Relaxed structures from a DFT study of interstitial H in amorphous In-Ga oxide (In:Ga = 1:5)

They can include metastable forms and reference structures, such as a clean host or a free molecule. Learned potentials proposed many of the starting structures, and made any amorphous part.

A periodic cell (Ga60HIn12O108, charge -1), relaxed in HSE06:
181
Lattice="12.9808 0 0 0 12.9808 0 0 0 12.9808" pbc="T T T"
Ga 1.14 10.433 0.233
O 6.838 10.688 0.263
O 12.734 11.696 0.277
O 5.926 8.269 0.452
O 8.388 0.706 0.633
O 4.403 2.355 0.579
O 10.584 8.316 0.598
O 1.858 3.678 0.726
Ga 0.637 7.312 0.686
O 2.455 7.215 0.804
O 12.202 4.22 0.92
Ga 6.214 6.498 0.863
O 0.371 1.654 0.956
O 7.749 3.856 1.032
O 9.41 10.882 1.085
Ga 3.634 3.877 1.214
Ga 12.659 0.067 1.506
Ga 4.898 0.824 1.536
Ga 7.667 2.083 1.627
Ga 5.969 9.753 1.612
O 10.907 0.629 1.742
In 10.744 2.8 1.681
In 10.604 6.52 1.732
Ga 9.401 12.578 1.782
O 7.727 6.391 1.895
Ga 10.227 9.516 1.949
O 1.577 10.287 1.974
O 12.666 6.895 2.143
Ga 0.617 3.376 2.17
O 4.934 6.382 2.195
O 4.203 9.303 2.202
Ga 3.531 7.571 2.261
O 5.758 11.712 2.335
O 3.459 0.204 2.391
O 6.257 1.505 2.614
O 10.147 4.757 2.624
Ga 8.119 4.703 2.836
H 4.892 11.773 2.788
O 8.942 2.521 2.934
O 3.597 4.266 2.972
O 9.814 8.058 3.114
O 7.1 9.578 3.142
Ga 3.056 10.501 3.119
O 11.096 10.656 3.054
O 0.356 12.623 3.118
O 12.055 2.757 3.324
O 8.614 12.207 3.423
O 1.657 2.437 3.533
O 6.393 4.112 3.567
O 0.727 4.879 3.605
In 7.673 7.593 3.706
In 0.062 10.511 3.683
Ga 7.014 11.4 3.722
Ga 2.948 1.175 3.816
Ga 4.985 5.373 3.833
O 2.51 7.398 3.781
Ga 0.73 6.879 3.894
O 8.365 5.723 4.342
O 12.651 8.412 4.286
Ga 6.11 2.476 4.397
In 11.528 4.545 4.387
In 12.558 0.967 4.468
Ga 2.34 4.069 4.46
O 5.814 6.96 4.564
O 1.844 10.138 4.567
Ga 9.294 1.996 4.689
O 4.335 2.096 4.688
Ga 10.915 8.093 4.714
O 10.528 0.704 4.878
Ga 4.154 11.643 4.925
In 10.122 11.562 4.865
O 6.01 11.953 5.185
O 2.738 12.908 5.173
O 7.6 1.67 5.269
O 3.726 5.225 5.265
O 10.921 6.357 5.327
O 12.178 11.626 5.365
O 9.874 3.605 5.493
O 10.116 9.477 5.563
O 1.016 6.3 5.759
O 8.063 7.775 5.978
O 2.23 3.093 6.127
In 2.968 7 6.129
O 8.522 11.343 6.242
O 0.395 1.128 6.305
O 12.326 4.001 6.322
In 8.985 5.751 6.259
Ga 6.26 7.21 6.327
O 5.905 3.078 6.419
Ga 2.086 10.229 6.356
O 3.871 10.517 6.381
Ga 4.031 2.656 6.564
Ga 8.555 9.472 6.621
Ga 2.087 0.418 6.888
Ga 6.787 11.688 6.914
O 4.703 7.896 6.999
O 1.645 8.62 7.04
Ga 7.45 1.985 7.138
Ga 0.113 5.518 7.118
O 6.698 9.73 7.06
Ga 12.589 11.659 7.114
Ga 10.627 3.411 7.247
O 6.958 5.71 7.159
O 3.905 0.909 7.323
Ga 0.651 2.718 7.345
O 1.424 11.664 7.317
O 9.397 1.963 7.527
Ga 4.91 9.681 7.689
O 12.09 9.952 7.831
O 6.965 0.361 7.876
Ga 5.912 4.387 7.937
O 10.062 5.06 7.97
Ga 0.092 8.437 8.01
O 4.104 3.865 8.062
O 12.182 6.794 8.126
O 1.009 4.356 8.309
O 2.682 6.493 8.271
O 5.444 11.423 8.316
O 11.511 12.529 8.266
O 11.904 2.55 8.356
O 9.195 9.337 8.406
O 1.605 1.468 8.483
O 7.14 3.122 8.6
Ga 10.265 0.84 8.715
Ga 4.546 12.955 8.744
Ga 2.722 4.751 8.872
In 10.52 10.81 9.021
O 3.644 9.422 9.147
O 9.14 12.402 9.231
Ga 10.845 6.114 9.423
Ga 2.697 7.868 9.433
O 5.81 5.275 9.639
O 3.004 12.311 9.647
O 0.931 8.46 9.696
Ga 8.319 8.534 9.739
Ga 7.365 12.966 9.706
O 9.026 6.774 10.001
O 6.639 7.935 9.985
Ga 1.709 0.595 10.077
O 5.433 0.636 10.19
Ga 11.875 2.921 10.151
O 10.544 1.7 10.357
Ga 7.14 2.932 10.387
Ga 7.302 6.035 10.396
Ga 3.14 10.676 10.463
O 11.444 4.736 10.581
O 3.052 4.834 10.677
O 11.395 7.566 10.715
O 11.727 10.469 10.721
O 7.197 11.53 10.835
O 0.136 0.397 10.925
O 7.925 1.367 10.877
O 8.117 4.377 10.981
Ga 12.704 8.893 11.001
O 3.421 7.483 11.113
Ga 4.881 4.795 11.235
O 5.526 3.074 11.251
O 0.284 3.155 11.346
O 8.992 9.096 11.357
O 2.68 1.514 11.452
In 5.284 8.357 11.489
O 4.593 10.341 11.544
O 1.697 10.652 11.522
Ga 12.034 12.1 11.575
Ga 4.566 1.549 11.716
Ga 9.49 1.221 11.883
Ga 10.012 7.636 11.937
O 10.223 12.483 11.932
O 6.257 6.103 12.013
Ga 5.811 11.605 12.054
Ga 12.565 4.685 12.155
O 0.744 6.113 12.204
Ga 2.652 6.09 12.156
In 8.688 10.966 12.177
Ga 1.386 2.259 12.541
Ga 8.903 4.362 12.612
O 9.962 2.838 12.726
O 5.121 0.112 12.801
O 9.815 5.955 12.78
O 0.21 8.854 12.776
O 4.092 5.16 12.938

A periodic cell (Ga60HIn12O108, charge -1), relaxed in r2SCAN:
181
Lattice="12.9808 0 0 0 12.9808 0 0 0 12.9808" pbc="T T T"
O 12.737 11.633 0.012
O 6.151 9.848 0.114
O 10.78 8.3 0.482
O 8.574 0.704 0.704
O 0.124 1.579 0.743
O 4.65 2.192 0.702
O 2.553 7.29 0.822
Ga 0.734 7.717 0.812
O 2.021 3.485 0.891
O 12.283 4.249 0.949
O 9.278 10.828 0.979
Ga 5.756 6.466 1.139
O 7.743 3.806 1.168
Ga 12.742 12.874 1.345
Ga 3.861 3.757 1.361
In 10.904 2.664 1.638
In 10.819 6.445 1.63
Ga 5.164 0.476 1.679
Ga 7.808 2.038 1.732
O 4.99 8.03 1.775
Ga 10.265 9.486 1.797
Ga 2.599 11.54 1.763
Ga 9.51 12.475 1.822
Ga 5.605 9.858 1.908
O 7.428 6.386 1.967
O 1.256 9.199 1.978
O 11.103 0.433 2.056
O 4.787 5.232 2.146
O 12.781 6.825 2.171
O 5.997 11.784 2.212
Ga 0.68 3.42 2.263
Ga 3.109 8.389 2.275
O 3.773 10.172 2.342
O 3.488 0.126 2.386
O 10.04 4.748 2.495
O 0.845 12.098 2.619
O 6.425 1.416 2.724
Ga 8.071 4.794 2.83
O 11.15 10.584 2.943
O 9.144 2.351 2.984
O 9.861 8.003 2.98
O 3.522 3.194 3.229
O 6.965 9.635 3.299
O 1.243 1.875 3.365
O 12.007 2.926 3.374
O 1.118 4.814 3.476
In 0.166 10.198 3.502
O 8.724 12.147 3.494
In 7.709 7.688 3.631
Ga 2.996 1.384 3.692
Ga 7.01 11.494 3.694
O 6.579 3.996 3.845
Ga 0.811 6.823 3.824
Ga 5.219 5.289 3.947
O 2.556 7.522 3.85
In 12.626 0.92 4.324
O 8.495 5.817 4.314
In 11.131 4.529 4.358
O 12.682 8.327 4.416
Ga 6.262 2.287 4.461
Ga 2.484 4.138 4.525
O 5.87 6.932 4.48
H 2.112 11.531 4.489
Ga 10.899 8.037 4.618
O 1.932 10.564 4.58
O 4.667 1.431 4.819
Ga 9.345 1.908 4.758
In 10.236 11.535 4.856
O 10.646 0.704 5.018
O 2.665 0.019 5.088
O 12.347 11.714 5.129
O 3.84 5.236 5.194
O 6.26 12.091 5.316
O 7.695 1.559 5.434
O 10.949 6.344 5.385
O 10.034 9.442 5.399
O 9.668 3.609 5.612
O 1.094 6.174 5.635
Ga 4.474 12.615 5.589
O 2.428 2.888 5.937
In 2.983 7.132 5.97
O 8.051 7.735 6.007
O 12.196 3.961 6.232
O 0.318 1.15 6.305
In 8.896 5.749 6.316
Ga 6.243 7.241 6.263
O 4.014 10.895 6.349
Ga 2.262 10.381 6.379
O 5.927 3.041 6.495
Ga 4.129 2.6 6.644
Ga 8.606 9.412 6.618
O 8.918 11.365 6.665
Ga 2.032 0.521 6.823
O 4.727 8.08 6.803
O 1.644 8.721 6.754
Ga 12.92 5.568 6.888
O 6.797 9.832 6.898
Ga 12.618 11.795 6.948
Ga 7.077 11.737 7.031
O 4.077 0.721 7.234
O 6.84 5.73 7.162
Ga 7.5 2.029 7.275
Ga 0.532 2.732 7.328
Ga 10.592 3.434 7.315
O 1.437 11.767 7.321
Ga 4.99 9.807 7.559
O 12.094 10.035 7.578
O 9.401 1.991 7.661
Ga 0.11 8.507 7.779
O 7.045 0.396 8.04
O 0.985 4.427 8.02
O 10.049 5.111 8.018
O 12.167 6.867 7.972
O 4.08 3.859 8.092
Ga 5.88 4.445 8.06
O 2.799 6.581 8.11
O 11.434 12.577 8.098
O 1.782 1.651 8.374
O 11.924 2.606 8.409
O 9.224 9.142 8.393
O 5.652 11.371 8.423
O 7.144 3.22 8.713
Ga 2.622 4.848 8.695
In 10.422 10.82 8.682
Ga 10.276 0.847 8.814
O 3.495 9.517 8.824
Ga 4.7 12.888 8.807
Ga 10.908 6.164 9.413
Ga 2.716 7.907 9.351
O 0.908 8.463 9.472
O 3.043 12.446 9.509
O 9.184 12.396 9.498
O 5.689 5.318 9.809
Ga 8.281 8.472 9.777
Ga 7.365 12.976 9.938
Ga 1.785 0.733 9.99
O 6.551 7.999 9.992
Ga 11.934 2.945 10.227
O 8.937 6.735 10.204
Ga 2.989 10.732 10.161
O 5.505 0.519 10.307
O 10.51 1.819 10.383
Ga 7.052 3.003 10.518
O 2.75 4.892 10.512
O 0.086 0.553 10.567
O 11.525 4.794 10.58
O 11.384 7.63 10.588
O 11.521 10.534 10.555
Ga 7.086 6.182 10.715
Ga 12.716 9.019 10.8
O 7.912 1.467 11.011
Ga 4.479 4.571 11.031
O 1.379 10.792 10.976
O 5.305 2.95 11.109
O 3.392 7.575 11.053
O 4.45 10.425 11.223
O 7.326 11.577 11.177
O 7.803 4.486 11.306
Ga 12.184 12.148 11.308
O 0.371 3.23 11.376
O 8.962 9.087 11.386
O 2.685 1.462 11.519
In 5.248 8.502 11.642
Ga 9.528 1.301 11.937
Ga 4.58 1.415 11.9
Ga 10.017 7.599 11.863
In 9.209 11.046 11.882
O 10.473 12.678 12.026
Ga 5.764 11.371 12.123
Ga 12.667 4.791 12.18
Ga 2.626 6.245 12.215
O 0.745 6.253 12.31
O 6.216 6.746 12.327
O 0.404 8.981 12.489
Ga 1.397 2.271 12.6
O 4.018 5.068 12.745
O 9.99 2.909 12.769
Ga 8.874 4.401 12.772
O 9.841 5.956 12.801
Ga 1.361 10.601 12.861
O 5.082 12.863 12.873

A periodic cell (Ga60HIn12O108, charge -1), relaxed in HSE06:
181
Lattice="12.9808 0 0 0 12.9808 0 0 0 12.9808" pbc="T T T"
O 12.733 11.628 0.005
O 6.135 9.85 0.114
O 10.737 8.31 0.501
O 8.573 0.713 0.709
O 0.141 1.546 0.733
O 4.653 2.189 0.692
O 2.558 7.3 0.811
Ga 0.738 7.699 0.816
O 2.025 3.464 0.894
O 12.307 4.196 0.954
O 9.263 10.844 1.008
O 7.774 3.819 1.177
Ga 5.763 6.479 1.154
Ga 3.862 3.749 1.349
Ga 12.748 12.86 1.347
In 10.917 2.657 1.645
Ga 5.161 0.479 1.675
Ga 7.817 2.053 1.734
In 10.785 6.485 1.655
O 4.987 8.034 1.787
Ga 10.25 9.502 1.813
Ga 2.598 11.537 1.76
Ga 9.505 12.495 1.838
Ga 5.599 9.86 1.913
O 11.106 0.435 2.037
O 7.432 6.399 1.978
O 1.25 9.175 1.989
O 4.799 5.222 2.132
O 12.768 6.8 2.158
O 5.99 11.785 2.218
Ga 0.688 3.42 2.268
Ga 3.103 8.391 2.273
O 3.768 10.17 2.338
O 3.484 0.129 2.377
O 10.051 4.775 2.514
O 0.852 12.069 2.6
O 6.429 1.425 2.707
Ga 8.077 4.807 2.835
O 9.158 2.355 2.98
O 9.843 8.024 2.997
O 11.152 10.585 2.952
O 3.517 3.18 3.214
O 6.961 9.635 3.296
O 1.226 1.858 3.361
O 11.999 2.938 3.388
O 1.131 4.808 3.481
In 0.163 10.193 3.49
O 8.721 12.139 3.499
In 7.7 7.692 3.639
Ga 2.987 1.379 3.688
Ga 7.006 11.492 3.694
O 6.579 3.993 3.837
Ga 0.807 6.825 3.812
O 2.549 7.524 3.845
Ga 5.227 5.291 3.934
O 8.475 5.825 4.326
In 12.608 0.958 4.351
In 11.122 4.534 4.369
O 12.669 8.325 4.385
Ga 6.266 2.282 4.452
Ga 2.505 4.131 4.512
O 5.878 6.926 4.478
H 2.087 11.541 4.485
Ga 10.893 8.05 4.628
O 1.908 10.58 4.58
O 4.675 1.425 4.814
Ga 9.345 1.925 4.758
In 10.231 11.541 4.863
O 10.636 0.711 4.999
O 2.667 0.025 5.087
O 12.331 11.732 5.139
O 3.839 5.252 5.167
O 6.246 12.083 5.311
O 7.7 1.57 5.428
O 10.928 6.353 5.373
O 10.043 9.451 5.418
O 9.668 3.618 5.618
O 1.085 6.199 5.626
Ga 4.468 12.621 5.592
O 2.466 2.882 5.917
In 2.979 7.139 5.954
O 8.047 7.75 6.01
O 12.181 3.981 6.245
O 0.322 1.193 6.302
In 8.901 5.773 6.316
Ga 6.243 7.242 6.258
O 4.001 10.898 6.341
Ga 2.253 10.393 6.37
O 5.941 3.034 6.497
Ga 4.148 2.595 6.639
Ga 8.603 9.427 6.625
O 8.892 11.369 6.628
Ga 2.02 0.536 6.81
O 4.724 8.083 6.776
O 1.647 8.733 6.751
Ga 12.941 5.565 6.883
O 6.792 9.834 6.912
Ga 7.067 11.74 7.021
Ga 12.602 11.763 6.954
O 4.07 0.723 7.235
O 6.847 5.736 7.157
Ga 7.502 2.026 7.274
Ga 10.583 3.457 7.327
O 1.423 11.781 7.301
Ga 0.518 2.735 7.359
Ga 4.983 9.81 7.54
O 12.097 10.019 7.596
O 9.406 2.004 7.667
Ga 0.125 8.498 7.785
O 7.051 0.395 8.034
O 1.018 4.426 7.991
O 10.047 5.138 8.023
O 12.189 6.855 7.97
O 4.103 3.868 8.075
Ga 5.9 4.447 8.06
O 2.816 6.583 8.09
O 11.411 12.563 8.083
O 1.773 1.642 8.376
O 11.92 2.643 8.424
O 9.207 9.171 8.404
O 5.636 11.382 8.401
O 7.15 3.218 8.715
Ga 2.648 4.852 8.673
In 10.438 10.807 8.724
Ga 10.254 0.832 8.809
O 3.51 9.506 8.823
Ga 4.683 12.883 8.806
Ga 2.734 7.896 9.343
Ga 10.949 6.166 9.417
O 0.924 8.43 9.469
O 3.033 12.43 9.518
O 9.169 12.387 9.479
O 5.713 5.309 9.821
Ga 8.289 8.476 9.792
Ga 7.357 0.001 9.93
Ga 1.781 0.725 9.99
O 6.564 8.003 10.023
Ga 11.919 2.948 10.241
O 8.935 6.749 10.244
Ga 2.996 10.713 10.158
O 5.497 0.521 10.295
O 10.523 1.792 10.384
Ga 7.057 3.014 10.52
O 2.768 4.897 10.483
O 11.566 10.529 10.534
O 0.093 0.509 10.565
O 11.536 4.793 10.595
O 11.397 7.634 10.584
Ga 7.092 6.186 10.74
Ga 12.758 9.031 10.797
O 7.918 1.472 10.997
Ga 4.482 4.565 11.023
O 3.407 7.566 11.045
O 1.394 10.707 10.977
O 5.312 2.948 11.108
O 4.453 10.412 11.22
O 7.304 11.592 11.183
O 7.811 4.485 11.324
Ga 12.157 12.141 11.318
O 0.365 3.211 11.38
O 8.998 9.111 11.375
O 2.685 1.459 11.512
In 5.249 8.5 11.642
Ga 9.524 1.295 11.936
Ga 4.577 1.415 11.894
Ga 10.033 7.603 11.86
In 9.142 11.049 11.934
O 10.436 12.649 12.006
Ga 5.743 11.37 12.123
Ga 12.685 4.77 12.198
Ga 2.636 6.247 12.213
O 0.761 6.228 12.323
O 6.201 6.748 12.341
O 0.374 8.964 12.51
Ga 1.399 2.256 12.603
O 3.999 5.048 12.731
O 9.995 2.894 12.78
Ga 8.9 4.401 12.775
O 9.865 5.957 12.813
Ga 1.348 10.581 12.863
O 5.076 12.865 12.869

A periodic cell (Ga60In12O108), relaxed in r2SCAN:
180
Lattice="12.9808 0 0 0 12.9808 0 0 0 12.9808" pbc="T T T"
Ga 0.996 10.206 0.062
O 12.688 11.537 0.1
O 6.223 9.822 0.165
O 10.552 8.253 0.463
O 0.132 1.513 0.714
Ga 0.678 7.482 0.681
O 8.614 0.678 0.754
O 4.604 2.139 0.772
O 2.514 7.262 0.756
O 2.021 3.443 0.919
O 12.302 4.156 0.965
O 9.22 10.822 1.025
O 7.755 3.756 1.21
Ga 5.78 6.454 1.167
Ga 3.852 3.738 1.389
Ga 12.787 12.852 1.375
In 10.72 6.458 1.628
In 10.891 2.629 1.667
O 1.178 9.315 1.68
Ga 5.134 0.453 1.76
Ga 7.815 1.99 1.782
O 4.985 8.022 1.778
Ga 10.188 9.457 1.806
Ga 5.622 9.85 1.926
Ga 9.549 12.447 1.872
O 7.45 6.37 1.989
O 11.153 0.398 2.124
O 4.786 5.23 2.148
O 12.726 6.814 2.116
O 3.713 10.171 2.13
Ga 3.125 8.351 2.163
Ga 0.675 3.382 2.279
O 5.946 11.75 2.306
O 10.042 4.722 2.493
O 0.907 12.005 2.558
O 3.554 0.141 2.675
O 6.425 1.389 2.78
Ga 8.07 4.764 2.852
O 11.127 10.557 2.917
Ga 2.701 11.513 2.947
O 9.151 2.324 3.035
O 9.843 7.986 3.018
O 3.5 3.255 3.285
O 6.955 9.612 3.338
O 1.227 1.817 3.351
O 11.993 2.912 3.407
O 1.091 4.812 3.452
In 0.123 10.176 3.485
O 8.729 12.13 3.533
O 2.497 7.543 3.719
In 7.716 7.663 3.673
Ga 7.018 11.472 3.748
Ga 0.789 6.78 3.761
Ga 2.986 1.501 3.87
O 6.569 3.995 3.867
Ga 5.208 5.284 3.955
O 8.533 5.777 4.334
O 12.676 8.293 4.34
O 2.044 10.423 4.306
In 12.591 0.956 4.368
In 11.09 4.523 4.369
Ga 6.29 2.292 4.501
O 5.88 6.916 4.497
Ga 2.455 4.233 4.57
Ga 10.896 8.021 4.64
Ga 9.344 1.884 4.811
O 4.686 1.502 4.939
In 10.233 11.516 4.893
O 10.64 0.677 5.084
O 12.364 11.678 5.106
O 2.696 0.026 5.157
O 3.825 5.316 5.198
O 10.974 6.337 5.415
O 10.039 9.429 5.416
O 6.276 12.11 5.358
O 7.695 1.548 5.482
O 1.139 6.156 5.578
O 9.665 3.593 5.653
Ga 4.504 12.649 5.67
O 2.452 2.891 5.901
In 2.971 7.207 5.924
O 8.047 7.722 5.991
Ga 2.258 10.469 6.105
O 12.205 3.943 6.221
O 0.336 1.146 6.318
In 8.892 5.738 6.348
Ga 6.234 7.242 6.288
O 4.022 10.885 6.306
O 5.963 3.066 6.563
O 1.666 8.805 6.645
Ga 8.59 9.391 6.629
Ga 4.151 2.592 6.664
O 8.909 11.335 6.691
Ga 12.969 5.541 6.834
O 4.706 8.079 6.802
Ga 2.019 0.47 6.876
O 6.778 9.807 6.926
Ga 12.6 11.726 6.943
Ga 7.069 11.715 7.071
O 6.857 5.75 7.21
O 1.426 11.699 7.245
O 4.08 0.718 7.31
Ga 7.509 2.016 7.328
Ga 0.551 2.71 7.34
Ga 10.614 3.402 7.33
Ga 4.942 9.803 7.577
O 12.064 9.98 7.551
O 9.415 1.97 7.691
Ga 0.19 8.531 7.727
O 1.018 4.408 7.984
O 10.098 5.102 8.029
O 12.299 6.844 7.958
O 7.07 0.375 8.084
O 4.081 3.874 8.087
Ga 5.904 4.428 8.081
O 2.72 6.623 8.092
O 11.414 12.518 8.079
O 1.772 1.604 8.411
O 11.949 2.578 8.407
O 9.199 9.078 8.393
O 5.625 11.364 8.417
Ga 2.637 4.879 8.67
In 10.397 10.761 8.692
Ga 10.256 0.777 8.816
O 7.172 3.213 8.765
O 3.512 9.514 8.908
Ga 4.647 12.836 8.876
Ga 11.098 6.058 9.331
Ga 2.723 7.913 9.37
O 0.912 8.553 9.462
O 2.978 12.347 9.536
O 9.182 12.337 9.523
O 5.658 5.279 9.832
Ga 8.186 8.454 9.763
Ga 1.788 0.689 10.031
O 6.45 8.01 9.977
Ga 7.356 12.942 9.963
Ga 11.963 2.842 10.228
O 8.767 6.727 10.317
Ga 3.033 10.678 10.313
O 5.479 0.445 10.366
O 10.536 1.729 10.392
O 2.756 4.881 10.493
O 11.265 7.512 10.501
O 11.587 10.486 10.52
O 0.096 0.433 10.588
Ga 7.058 2.958 10.559
O 11.577 4.704 10.555
Ga 12.552 8.856 10.692
Ga 7.018 6.149 10.76
O 7.923 1.422 11.039
Ga 4.468 4.477 11.028
O 5.305 2.875 11.14
O 3.376 7.564 11.069
O 7.329 11.579 11.227
O 8.983 9.1 11.306
O 4.558 10.421 11.258
O 0.396 3.132 11.376
O 7.736 4.442 11.382
O 1.634 10.744 11.435
Ga 12.175 12.076 11.368
O 2.705 1.41 11.544
In 5.254 8.5 11.664
Ga 9.878 7.495 11.807
In 9.173 11.006 11.934
Ga 9.545 1.245 11.954
Ga 4.586 1.356 11.957
Ga 2.653 6.162 12.147
O 10.479 12.609 12.067
Ga 12.646 4.664 12.19
Ga 5.807 11.362 12.212
O 0.767 6.102 12.274
O 6.18 6.741 12.361
O 0.083 8.716 12.411
Ga 1.432 2.221 12.629
O 4.003 4.986 12.74
O 10.009 2.854 12.776
Ga 8.87 4.33 12.789
O 9.892 5.846 12.77
O 5.088 12.833 12.962
